Relaxed structures: amorphous SiO2/HfO2 with an oxide layer of 50% Sc and 50% Ti

Each slab has the added oxide between SiO2 below and HfO2 above. Learned potentials melted, quenched and relaxed it. DFT then relaxed only its middle, for up to 12 steps.

A slab (Hf24O110Sc4Si24Ti4), relaxed in r2SCAN:
166
Lattice="10.5 0 0 0 10.5 0 0 0 29" pbc="T T F"
O 4.412 6.795 5.359
O 7.144 5.593 5.46
O 6.762 8.245 5.498
O 9.366 8.758 5.507
O 7.743 0.365 5.693
O 1.712 7.989 5.689
O 9.973 4.476 5.941
O 1.966 5.513 5.895
Si 6.051 6.814 5.874
Si 2.872 6.86 6.08
Si 7.913 9.271 6.088
O 7.751 3.126 6.238
Si 8.308 4.665 6.264
Si 0.274 8.526 6.327
O 5.55 1.588 6.369
Si 7.18 1.645 6.568
Si 0.908 4.649 6.801
O 0.64 10.018 6.818
O 3.124 0.401 6.919
O 1.903 3.441 7.324
Si 4.538 0.977 7.487
O 5.881 6.712 7.486
O 10.245 7.582 7.527
O 8.402 5.485 7.661
O 3.268 7.054 7.657
O 7.734 9.245 7.736
Si 1.796 0.036 7.789
O 4.245 4.676 7.862
O 7.498 1.3 8.146
O 0.429 5.288 8.233
Si 4.544 6.226 8.244
Si 3.195 3.532 8.336
Si 9.655 6.299 8.312
O 5.365 10.351 8.337
O 4.045 2.17 8.444
O 1.057 1.199 8.684
Si 6.973 10.341 8.695
O 2.264 9.379 8.835
O 2.569 4.27 9.682
O 9.091 6.827 9.735
O 4.73 6.251 9.893
Si 1.938 8.689 10.249
O 7.34 10.135 10.206
Si 0.826 0.792 10.267
O 1.839 7.067 10.266
O 0.63 9.672 10.559
Si 1.964 5.433 10.666
O 10.082 1.699 10.753
O 7.044 5.504 10.82
O 4.74 1.006 11.049
O 0.422 5.003 10.973
Si 8.135 6.665 11.038
O 2.16 1.189 11.123
Si 5.453 5.434 11.163
O 3.165 9.196 11.201
O 5.004 3.897 11.38
O 7.545 2.053 11.484
O 7.291 7.961 11.506
Si 3.418 0.248 11.599
Si 7.561 9.532 11.681
Si 9.074 2.211 11.889
O 2.675 5.264 12.094
O 9.099 9.755 12.119
Ti 5.997 1.522 12.271
Si 10.11 5.084 12.348
O 9.094 6.322 12.3
O 9.268 3.703 12.434
O 5.188 6.059 12.714
O 6.593 10.327 12.713
Sc 3.784 3.916 12.976
O 3.63 0.31 13.2
O 9.515 1.477 13.31
Si 9.86 10.361 13.408
O 0.957 10.279 13.484
O 5.65 2.562 13.759
O 0.393 4.968 13.75
O 2.557 2.564 14.18
Ti 2.3 0.735 14.395
Ti 4.702 6.528 14.46
O 3.145 7.396 14.521
O 0.324 7.658 14.537
Sc 10.15 3.106 14.742
O 9.124 9.733 14.688
O 3.488 4.957 14.762
Hf 1.601 6.212 14.968
O 8.266 3.108 15.205
O 5.494 8.191 15.35
Ti 6.569 2.506 15.504
Si 9.79 8.47 15.453
O 6.446 0.759 15.718
O 0.565 1.433 15.678
O 3.286 0.242 15.824
O 5.89 5.688 15.753
O 8.635 7.465 15.938
Sc 3.053 3.379 16.044
O 1.002 4.199 16.018
Hf 5.119 9.934 16.24
O 4.993 3.172 16.414
Hf 6.842 7.249 16.664
O 0.04 9.18 16.746
O 1.403 6.713 16.888
Hf 0.491 0.858 17.546
O 6.896 9.135 17.482
O 7.172 2.854 17.612
Sc 5.935 4.519 17.658
O 2.972 4.791 17.723
O 2.197 2.27 17.891
O 7.577 5.81 17.879
Hf 0.913 4.383 18.009
O 4.511 9.811 18.113
O 5.053 6.571 18.208
Hf 0.683 7.92 18.243
O 10.149 2.794 18.262
O 9.227 0.474 18.495
O 1.573 9.839 18.567
O 10.341 5.858 18.747
Hf 8.259 2.375 19.108
O 9.405 8.143 19.138
Hf 7.859 9.517 19.153
Hf 3.709 5.843 19.288
O 4.788 4.065 19.389
Hf 3.294 2.708 19.521
Hf 3.301 9.519 19.518
Hf 8.495 6.174 19.563
O 2.371 7.586 19.637
O 7.088 0.787 19.864
O 1.96 4.184 19.896
O 7.829 4.23 19.933
O 7.101 7.71 19.939
O 3.052 0.842 20.12
O 0.11 2.496 21.477
O 5.357 2.498 21.501
O 0.109 5.995 21.477
O 5.356 5.997 21.5
O 0.109 9.495 21.477
O 5.356 9.496 21.501
O 2.639 2.489 21.686
O 7.883 2.499 21.685
O 2.637 5.991 21.684
O 7.883 5.996 21.685
O 2.638 9.492 21.687
O 7.881 9.497 21.687
Hf 1.524 0.741 21.965
Hf 6.768 0.748 21.982
Hf 1.524 4.241 21.962
Hf 6.768 4.246 21.983
Hf 1.523 7.742 21.962
Hf 6.768 7.745 21.983
Hf 4.104 2.49 23.084
Hf 9.361 2.496 23.065
Hf 4.103 5.991 23.082
Hf 9.361 5.995 23.064
Hf 4.104 9.49 23.084
Hf 9.36 9.495 23.065
O 0.151 0.745 23.433
O 0.154 4.242 23.433
O 0.153 7.746 23.432
O 2.955 0.74 23.505
O 5.399 0.744 23.457
O 8.213 0.748 23.5
O 2.956 4.241 23.5
O 5.399 4.244 23.458
O 8.214 4.247 23.501
O 2.956 7.74 23.5
O 5.399 7.742 23.457
O 8.214 7.745 23.499

A slab (Hf24O110Sc4Si24Ti4), relaxed in r2SCAN:
166
Lattice="10.5 0 0 0 10.5 0 0 0 29" pbc="T T F"
O 4.008 6.889 5.301
O 0.987 2.714 5.438
O 1.86 5.415 5.427
O 1.375 8.033 5.484
O 0.278 0.039 5.631
O 5.607 4.732 5.671
O 6.736 7.254 5.685
O 9.162 8.438 5.838
Si 2.464 6.873 5.897
O 5.872 1.86 6.021
Si 5.41 6.345 5.995
Si 0.933 4.253 6.06
Si 0.179 8.973 6.137
O 9.908 4.815 6.165
Si 1.073 1.298 6.29
O 6.916 9.828 6.284
O 2.594 0.757 6.511
Si 6.163 3.413 6.488
O 7.766 3.491 6.506
Si 7.649 8.38 6.476
Si 6.219 0.589 7.019
Si 8.824 4.387 7.306
O 2.664 7.051 7.517
O 1.383 4.031 7.589
O 5.21 6.527 7.593
O 4.829 0.07 7.714
O 0.377 8.959 7.736
O 0.527 1.597 7.82
Si 3.307 0.58 7.966
O 5.564 3.476 7.989
O 8.032 5.595 7.986
O 7.292 1.156 8.131
O 7.77 8.082 8.086
Si 3.836 6.4 8.444
O 9.531 3.603 8.546
O 3.392 2.081 8.589
Si 0.557 3.048 8.568
O 3.46 4.846 8.567
Si 4.21 3.451 8.852
O 2.446 10.055 8.928
Si 8.009 6.806 9.048
Si 1.004 9.388 9.179
Si 7.481 1.052 9.758
O 9.393 6.761 9.898
O 4.058 7.082 9.865
O 6.736 6.713 10.028
O 1.169 8.028 10.033
O 0.834 2.614 10.103
O 0.197 10.443 10.125
O 8.836 1.729 10.329
O 7.511 10.025 10.322
O 4.403 3.524 10.448
O 6.192 1.715 10.451
Si 10.378 1.417 10.728
Si 5.375 7.128 10.799
Si 0.185 7.056 10.862
O 5.442 8.695 11.259
Si 5.184 2.515 11.424
O 1.011 5.709 11.364
Si 6.869 9.402 11.665
O 5.201 6.047 11.985
O 4.176 1.506 12.2
O 0.114 1.516 12.344
O 10.244 7.68 12.265
O 7.755 8.281 12.308
O 6.02 3.458 12.428
O 7.699 5.521 12.681
Si 6.183 5.021 12.792
O 6.452 10.456 12.834
Si 1.255 5.428 12.958
O 1.711 3.872 13.232
Hf 4.574 10.419 13.307
Hf 8.748 7.049 13.407
O 3.728 8.649 13.398
O 2.323 6.418 13.671
Ti 0.907 2.336 13.768
O 10.346 5.552 13.8
O 5.681 5.13 14.344
Si 3.062 7.633 14.445
O 1.863 1.105 14.697
O 9.356 8.515 14.867
O 6.798 8.014 14.995
O 10.198 2.891 15.129
O 4.537 0.312 15.236
O 1.988 8.599 15.277
O 8.158 5.866 15.378
Ti 6.246 6.324 15.526
O 4.132 7.04 15.554
Hf 9.834 4.951 15.754
O 7.869 0.413 15.972
Ti 0.208 8.253 16.029
Ti 7.814 9.085 16.117
O 0.492 6.501 16.335
Hf 2.461 0.114 16.382
Sc 9.887 1.257 16.468
O 6.125 2.947 16.484
Hf 5.842 1.058 16.676
O 0.509 9.967 16.726
O 5.923 6.001 17.288
O 6.287 9.365 17.3
O 1.216 1.627 17.356
O 9.071 8.494 17.403
O 3.853 1.163 17.477
Sc 3.954 6.777 17.555
O 9.569 4.573 17.651
O 3.241 8.83 17.713
O 3.793 4.802 17.989
Sc 5.807 3.984 18.11
O 9.258 1.533 18.305
O 5.998 1.579 18.707
Hf 6.172 8.809 19.199
Hf 0.655 1.529 19.257
O 2.337 6.688 19.324
Hf 3.943 1.498 19.45
O 7.418 3.816 19.37
O 7.518 7.39 19.418
O 2.281 0.183 19.546
Hf 9.038 4.952 19.464
Hf 9.145 8.579 19.482
O 2.216 2.865 19.568
O 4.702 7.44 19.628
Hf 2.914 8.664 19.642
Sc 7.799 1.649 19.656
Hf 2.907 4.718 19.696
O 7.638 10.065 19.744
O 4.664 3.45 20.011
O 10.042 6.805 20.01
O 10.302 10.236 20.044
O 10.158 3.359 20.062
O 4.734 10.137 20.051
O 8.862 5.085 21.649
O 8.858 8.593 21.65
O 3.608 1.58 21.664
O 8.858 1.583 21.652
O 3.608 5.079 21.664
O 3.604 8.587 21.664
O 0.89 1.584 21.855
O 6.136 1.581 21.858
O 0.89 5.081 21.852
O 6.136 5.084 21.85
O 0.887 8.585 21.857
O 6.134 8.584 21.851
Hf 5.023 3.332 22.144
Hf 10.275 3.332 22.135
Hf 5.021 6.833 22.145
Hf 10.277 6.833 22.133
Hf 5.019 10.333 22.147
Hf 10.274 10.336 22.137
Hf 2.36 1.58 23.25
Hf 7.613 1.582 23.24
Hf 2.359 5.079 23.248
Hf 7.612 5.084 23.235
Hf 7.611 8.584 23.236
Hf 2.358 8.582 23.25
O 3.656 3.328 23.62
O 8.906 3.334 23.606
O 3.657 6.831 23.62
O 8.909 6.836 23.603
O 3.655 10.332 23.625
O 8.907 10.336 23.613
O 1.212 3.333 23.671
O 6.467 3.336 23.666
O 1.214 6.83 23.666
O 6.468 6.835 23.664
O 1.212 10.334 23.671
O 6.466 10.331 23.669

A slab (Hf24O110Sc4Si24Ti4), relaxed in r2SCAN:
166
Lattice="10.5 0 0 0 10.5 0 0 0 29" pbc="T T F"
O 7.545 0.778 5.314
O 10.329 0.141 5.43
O 1.851 8.677 5.542
O 4.796 1.503 5.658
O 2.276 0.732 5.808
O 6.737 3.185 5.826
O 2.401 5.958 5.76
Si 8.825 0.057 6.042
O 4.416 7.71 6.043
O 8.548 8.969 6.037
Si 6.364 1.635 6.071
Si 1.202 10.078 6.135
O 6.147 5.694 6.237
Si 2.773 7.508 6.195
O 2.776 3.269 6.318
Si 3.366 1.736 6.425
Si 2.027 4.667 6.727
O 0.393 4.509 6.774
Si 6.69 4.343 6.938
O 9.346 6.672 6.978
Si 5.548 6.995 6.999
Si 8.456 7.984 7.303
O 8.212 4.478 7.481
O 6.854 7.806 7.511
O 8.913 0.657 7.574
Si 9.656 5.201 7.589
O 6.475 1.238 7.653
O 0.888 9.844 7.726
O 2.497 7.604 7.795
O 3.584 1.217 7.94
O 5.593 3.934 8.08
O 2.55 5.073 8.216
O 4.798 6.534 8.359
Si 7.773 1.135 8.636
O 9.142 8.653 8.607
Si 3.217 6.475 8.705
Si 0.05 9.358 9.028
O 10.115 5.268 9.137
O 8.462 2.324 9.46
Si 3.908 1.313 9.559
O 7.399 10.435 9.671
O 4.895 0.081 9.778
Si 5.471 4.047 9.792
O 10.343 0.1 10.048
O 4.48 2.773 9.992
O 0.704 8.219 10.016
O 0.506 2.981 10.185
O 2.889 6.961 10.188
O 5.725 8.169 10.163
O 4.843 5.439 10.431
Si 6.094 9.741 10.417
Si 0.132 4.564 10.451
O 2.765 0.995 10.685
Si 9.482 2.499 10.675
O 6.779 3.942 10.723
Si 1.524 7.221 10.968
Si 5.342 6.894 11.143
O 0.975 5.662 11.24
O 9.299 4.043 11.301
Si 10.199 -0.001 11.676
O 9.349 1.436 11.898
O 6.752 6.597 11.867
O 6.327 9.936 11.991
Si 2.592 0.769 12.305
Hf 7.614 4.9 12.338
O 4.292 7.315 12.274
O 9.373 9.288 12.26
O 1.058 0.231 12.447
O 1.531 7.682 12.525
O 9.22 6.093 12.788
O 2.635 2.301 12.981
O 3.433 10.145 13.084
Sc 7.676 9.398 13.201
O 7.888 3.152 13.371
Ti 0.225 6.551 13.529
Sc 3.363 8.198 13.677
Ti 8.926 2.06 14.176
O 0.208 2.504 14.188
O 6.707 5.254 14.244
Ti 1.858 3.191 14.343
O 0.95 5.037 14.251
O 7.927 0.464 14.507
O 7.518 7.947 14.574
Si 6.493 6.738 14.899
O 4.962 7.206 14.922
O 10.151 7.3 15.097
O 3.324 4.421 15.299
O 2.404 7.223 15.323
O 2.629 2.018 15.687
O 5.773 2.542 15.904
O 8.366 2.631 15.911
Sc 6.972 4.221 16.191
Ti 4.072 3.146 16.346
Sc 0.752 5.816 16.257
Hf 7.147 0.865 16.431
O 7.082 6.361 16.401
Hf 3.769 6.383 16.475
Hf 8.699 7.728 16.504
O 10.479 1.244 16.693
O 7.836 9.515 16.927
O 0.566 3.95 17.069
O 5.071 4.665 17.231
O 9.52 6.089 17.316
O 5.439 0.366 17.377
Hf 1.728 1.441 17.456
Hf 9.527 2.641 17.747
O 2.164 5.858 17.666
O 4.724 7.578 17.725
O 10.114 8.56 17.918
O 2.034 10.079 17.865
O 8.004 4.075 17.956
O 3.194 2.983 18.05
O 8.165 1.155 18.169
O 7.897 7.669 18.815
Si 5.363 0.682 18.959
O 0.688 2.416 18.989
Hf 1.528 4.337 18.992
Hf 8.453 5.754 19.035
Hf 8.468 9.639 18.953
Hf 1.122 8.978 19.123
O 5.611 2.238 19.207
Hf 5.016 4.099 19.273
Hf 4.518 8.445 19.431
O 3.986 10.463 19.505
O 2.756 7.895 19.622
O 10.304 5.246 19.732
O 6.53 10.221 19.693
O 3.302 4.969 19.819
O 6.544 5.299 19.782
O 10.207 10.278 19.8
O 1.461 3.887 21.421
O 4.962 3.887 21.419
O 8.465 3.889 21.417
O 1.454 9.138 21.414
O 4.963 9.137 21.414
O 8.474 9.139 21.414
O 1.462 1.166 21.608
O 4.963 1.162 21.61
O 8.465 1.165 21.605
O 1.46 6.413 21.61
O 4.961 6.412 21.611
O 8.462 6.415 21.606
Hf 6.715 0.05 21.896
Hf 10.213 0.047 21.899
Hf 3.21 0.051 21.897
Hf 3.209 5.298 21.904
Hf 6.712 5.299 21.901
Hf 10.21 5.296 21.902
Hf 1.462 2.632 23.003
Hf 4.963 2.634 23.001
Hf 8.465 2.632 22.999
Hf 1.459 7.886 22.998
Hf 4.962 7.884 22.997
Hf 8.464 7.884 22.997
O 3.212 1.486 23.425
O 6.714 1.485 23.424
O 10.212 1.481 23.427
O 3.212 3.927 23.377
O 6.714 3.926 23.372
O 10.208 3.924 23.375
O 3.21 6.738 23.426
O 6.712 6.737 23.424
O 10.209 6.733 23.426
O 3.208 9.178 23.365
O 6.715 9.177 23.366
O 10.213 9.176 23.377

A slab (Hf24O110Sc4Si24Ti4), relaxed in r2SCAN:
166
Lattice="10.5 0 0 0 10.5 0 0 0 29" pbc="T T F"
O 3.939 5.173 5.398
O 6.318 6.711 5.375
O 1.421 1.264 5.629
O 8.316 8.392 5.554
O 9.181 1.003 5.695
O 1.202 4.577 5.694
O 3.978 0.631 5.83
O 0.269 9.429 5.83
O 8.992 4.563 5.892
O 10.44 6.802 5.901
O 5.67 9.144 5.862
O 6.534 1.057 6.054
Si 5.37 5.598 6.067
Si 6.825 8.054 6.136
Si 0.126 0.5 6.213
O 6.305 4.277 6.223
Si 2.709 4.539 6.286
Si 9.786 8.22 6.26
Si 10.389 5.257 6.374
Si 5.329 0.082 6.504
Si 2.78 1.459 6.498
O 3.137 3.019 6.583
Si 7.97 1.132 6.777
Si 7.769 4.099 6.882
O 8.038 2.604 7.412
O 4.993 6.322 7.467
O 2.613 5.385 7.67
O 0.086 0.824 7.825
O 7.034 8.044 7.765
O 9.595 8.329 7.875
O 8.042 10.459 7.888
O 2.591 0.856 7.999
O 10.423 5.112 8.009
O 5.168 0.045 8.127
O 7.86 4.992 8.231
Si 3.793 6.082 8.511
Si 8.206 8.943 8.454
Si 1.27 0.757 8.926
Si 9.235 4.966 9.101
O 3.122 7.395 9.151
Si 4.852 0.171 9.672
O 4.397 5.194 9.732
O 1.13 2.054 9.875
O 9.455 3.567 9.87
O 1.169 10.002 9.901
O 8.292 8.983 10.07
O 9.155 6.13 10.203
O 3.865 9.542 10.236
O 4.45 1.645 10.325
O 6.179 0.088 10.63
Si 3.366 8.06 10.604
Si 0.177 2.981 10.775
O 6.638 5.987 10.921
Si 5.063 5.696 11.13
Si 5.563 1.324 11.537
Si 8.142 6.108 11.476
O 4.38 7.145 11.46
O 2.029 8.232 11.516
Si 1.201 9.623 11.478
O 1.03 4.084 11.552
Si 8.626 9.001 11.66
O 9.833 2.174 11.941
O 6.693 2.375 11.932
O 10.174 9.442 11.954
O 8.405 7.499 12.247
O 4.84 4.616 12.3
O 2 0.179 12.447
O 8.448 4.829 12.418
Ti 8.292 3.022 12.541
O 7.698 9.956 12.602
O 4.671 0.771 12.798
Si 3.163 0.88 13.363
Sc 1.308 3.826 13.448
O 2.795 2.417 13.721
Ti 4.582 4.494 14.109
O 2.738 5.198 14.064
Si 7.358 9.803 14.203
O 8.561 2.733 14.256
O 6.34 8.649 14.585
O 5.63 3.092 14.728
O 5.482 5.811 14.774
O 8.892 9.434 14.764
O 3.072 0.246 14.904
O 7.203 0.734 14.917
O 0.495 2.336 14.941
O 0.338 4.849 14.948
Sc 9.463 0.949 15.129
O 0.948 7.585 15.402
Ti 7.017 2.638 15.787
Hf 1.96 5.792 15.794
Sc 6.41 7.201 15.841
Sc 2.407 9.049 15.871
O 0.557 10.153 15.936
Hf 2.223 1.951 15.976
O 3.244 3.667 16.047
O 3.425 7.31 16.035
Ti 10.01 8.556 15.967
O 7.831 4.225 16.126
Hf 9.798 3.711 16.291
O 8.476 7.296 16.393
O 8.787 1.925 16.663
O 0.782 2.635 17.389
O 5.882 2.384 17.457
O 0.245 5.372 17.487
O 5.662 8.312 17.5
O 2.798 5.454 17.708
O 5.295 5.486 17.745
O 10.265 8.454 17.817
O 3.066 1.722 17.859
Hf 4.137 3.654 17.932
O 2.66 9.024 17.862
Hf 3.915 7.221 18.073
Hf 9.194 6.605 18.178
O 8.232 4.894 18.643
O 7.651 0.066 18.877
Hf 6.487 1.592 19.227
Hf 1.445 2.062 19.204
Hf 1.197 8.756 19.232
Hf 6.515 8.956 19.21
Hf 1.442 5.282 19.3
Hf 6.531 5.483 19.335
O 7.704 7.337 19.301
O 2.795 3.687 19.478
O 2.493 7.124 19.537
O 0.663 0.181 19.629
O 5.246 0.151 19.737
O 5.547 3.613 19.706
O 0.231 3.634 19.799
O 0.015 6.957 19.769
O 5.209 7.194 19.789
O 1.295 1.874 21.407
O 6.546 1.875 21.409
O 1.296 5.384 21.404
O 6.546 5.38 21.408
O 1.297 8.881 21.405
O 6.546 8.881 21.408
O 4.019 1.884 21.602
O 9.268 1.885 21.602
O 4.019 5.384 21.603
O 9.267 5.384 21.601
O 4.019 8.883 21.601
O 9.27 8.882 21.601
Hf 5.134 0.134 21.891
Hf 10.384 0.134 21.889
Hf 5.133 3.634 21.895
Hf 10.382 3.635 21.891
Hf 5.134 7.135 21.892
Hf 10.384 7.134 21.889
Hf 2.548 1.881 22.991
Hf 7.798 1.881 22.993
Hf 2.547 5.383 22.99
Hf 7.799 5.383 22.993
Hf 2.548 8.882 22.991
Hf 7.8 8.882 22.992
O 1.255 0.133 23.363
O 3.695 0.133 23.415
O 6.506 0.134 23.364
O 8.947 0.132 23.415
O 1.255 3.635 23.36
O 3.696 3.633 23.418
O 6.505 3.633 23.366
O 8.946 3.635 23.418
O 1.254 7.135 23.363
O 3.696 7.133 23.416
O 6.505 7.137 23.364
O 8.947 7.131 23.417

A slab (Hf24O110Sc4Si24Ti4), relaxed in r2SCAN:
166
Lattice="10.5 0 0 0 10.5 0 0 0 29" pbc="T T F"
O 1.486 5.811 5.391
O 2.027 2.975 5.647
O 1.448 0.438 5.685
O 0.643 8.482 5.747
O 9.312 0.175 6.065
O 3.98 1.221 6.062
O 10.128 4.132 6.144
Si 1.259 4.335 6.104
O 6.756 0.891 6.228
Si 1.515 7.2 6.3
O 5.111 9.277 6.308
Si 0.287 9.986 6.307
Si 2.407 1.551 6.38
O 3.102 7.544 6.514
Si 5.26 0.381 6.633
Si 8.188 0.898 7.04
Si 4.492 8.036 7.192
O 7.865 5.227 7.32
O 8.543 2.497 7.366
Si 9.067 4.085 7.399
O 5.612 6.841 7.387
O 1.867 4.511 7.607
O 0.76 6.857 7.706
O 0.387 9.993 7.93
O 2.063 1.444 8.011
O 5.217 0.581 8.233
Si 6.961 6.324 8.186
O 8.077 10.421 8.385
Si 0.943 5.465 8.527
O 10.018 4.666 8.65
O 7.754 7.709 8.619
O 4.125 8.691 8.648
Si 0.948 0.635 8.931
Si 7.723 9.162 9.331
Si 4.861 9.972 9.342
O 6.484 5.404 9.423
O 0.041 1.845 9.619
O 1.519 5.633 10.03
O 6.263 9.418 9.958
O 4.094 6.101 10.148
O 1.413 10.344 10.248
O 2.392 7.993 10.56
O 8.764 9.076 10.55
O 4.07 10.476 10.6
Si 5.446 5.373 10.653
Si 2.688 6.441 10.821
O 4.969 3.862 11.069
Si 10.414 2.453 11.162
O 9.639 3.922 11.345
Si 1.622 9.17 11.297
O 9.136 6.568 11.52
Si 9.205 8.179 11.803
O 1.32 2.605 11.916
O 6.127 6.108 11.884
O 9.483 1.385 11.976
O 0.282 8.551 11.963
Si 3.997 0.157 12.187
O 3.845 1.748 12.293
Si 9.603 5.21 12.304
O 2.758 6.217 12.428
Si 4.675 3.122 12.463
O 2.626 9.748 12.508
O 6.172 2.786 13.107
O 0.475 5.518 13.068
O 8.142 8.405 13.056
O 5.287 10.321 13.107
Si 9.595 1.114 13.582
O 3.696 3.813 13.557
O 8.562 5.109 13.594
Sc 6.928 6.506 13.55
Si 1.754 6.266 13.711
Sc 1.783 2.708 13.816
O 0.056 10.304 13.827
Ti 6.877 9.712 13.913
O 8.08 0.594 13.977
O 5.721 7.973 14.133
O 10.326 2.357 14.319
O 1.645 7.754 14.321
O 2.448 0.863 14.46
Si 6.455 3.466 14.536
O 5.87 4.972 14.5
Ti 1.556 9.673 14.566
O 2.093 5.291 15.004
O 7.79 3.375 15.468
Sc 4.038 4.634 15.466
O 5.445 2.715 15.63
Ti 8.877 5.155 15.575
Sc 4.003 1.113 15.706
Ti 4.79 8.18 15.682
O 3.636 9.566 15.744
O 6.566 9.719 15.702
O 7.628 6.41 15.762
O 2.81 2.86 15.901
O 3.867 6.674 15.937
O 10.367 5.969 16.026
O 0.883 9.593 16.242
Hf 1.717 6.202 16.993
Hf 6.788 2.763 17.332
O 5.67 1.012 17.386
O 5.812 4.702 17.415
O 5.622 8.027 17.433
O 8.395 4.686 17.55
O 3.186 0.993 17.628
O 8.162 1.131 17.622
O 3.152 4.775 17.564
Hf 2.1 2.868 17.747
O 8.22 8.166 17.701
Hf 6.977 9.846 17.732
Hf 7.053 6.374 17.795
O 2.58 7.994 17.844
O 0.696 4.256 17.899
Hf 1.841 9.928 17.888
O 0.711 1.45 18.131
O 0.305 6.625 18.607
Hf 9.536 1.033 19.097
O 5.724 2.839 19.138
Hf 4.538 4.693 19.112
Hf 9.695 4.76 19.072
Hf 4.265 7.997 19.13
O 0.293 9.677 19.113
Hf 4.581 1.049 19.156
Hf 9.585 8.098 19.157
O 5.682 6.4 19.327
O 5.632 9.786 19.251
O 3.162 2.875 19.528
O 8.835 2.908 19.567
O 8.373 6.333 19.58
O 3.156 9.854 19.622
O 8.316 9.895 19.592
O 3.22 6.293 19.692
O 9.597 1.111 21.248
O 4.35 1.102 21.259
O 4.354 4.604 21.257
O 9.599 4.609 21.251
O 4.354 8.096 21.262
O 9.601 8.105 21.252
O 1.823 1.097 21.444
O 1.824 4.596 21.445
O 7.07 1.112 21.451
O 7.072 4.614 21.456
O 1.828 8.095 21.45
O 7.072 8.108 21.455
Hf 2.94 2.848 21.737
Hf 8.185 2.861 21.736
Hf 2.942 6.345 21.74
Hf 8.187 6.36 21.74
Hf 2.94 9.848 21.742
Hf 8.185 9.861 21.735
Hf 0.35 1.099 22.831
Hf 5.601 1.107 22.845
Hf 0.351 4.597 22.835
Hf 5.601 4.607 22.847
Hf 0.352 8.097 22.836
Hf 5.603 8.104 22.849
O 4.307 2.856 23.214
O 9.558 2.857 23.208
O 4.304 6.348 23.222
O 9.555 6.355 23.213
O 4.304 9.854 23.221
O 9.554 9.86 23.206
O 1.499 2.845 23.258
O 6.75 2.858 23.267
O 1.496 6.344 23.259
O 6.749 6.36 23.273
O 1.495 9.847 23.259
O 6.747 9.858 23.264
